Relaxed crystal structures

Sc2Co2Ga (Immm), relaxed in r2SCAN:
{"group": "Immm", "cell": {"a": 4.051, "b": 5.113, "c": 7.565}, "sites": [["Sc", "4i", 0, 0, 0.2933], ["Co", "4g", 0, 0.2808, 0], ["Ga", "2b", 0, 0.5, 0.5]]}

Mn2Co2Ga (R-3m), relaxed in r2SCAN:
{"group": "R-3m", "cell": {"a": 4.1, "c": 12.678}, "sites": [["Ga", "3a", 0, 0, 0], ["Mn", "6c", 0, 0, 0.206], ["Co", "6c", 0, 0, 0.4005]]}

Mn2Co2Ge (R-3m), relaxed in r2SCAN:
{"group": "R-3m", "cell": {"a": 4.087, "c": 12.695}, "sites": [["Ge", "3a", 0, 0, 0], ["Mn", "6c", 0, 0, 0.2022], ["Co", "6c", 0, 0, 0.3994]]}

Mn2Co2Zn (R-3m), relaxed in r2SCAN:
{"group": "R-3m", "cell": {"a": 4.161, "c": 12.669}, "sites": [["Zn", "3a", 0, 0, 0], ["Mn", "6c", 0, 0, 0.2138], ["Co", "6c", 0, 0, 0.4111]]}
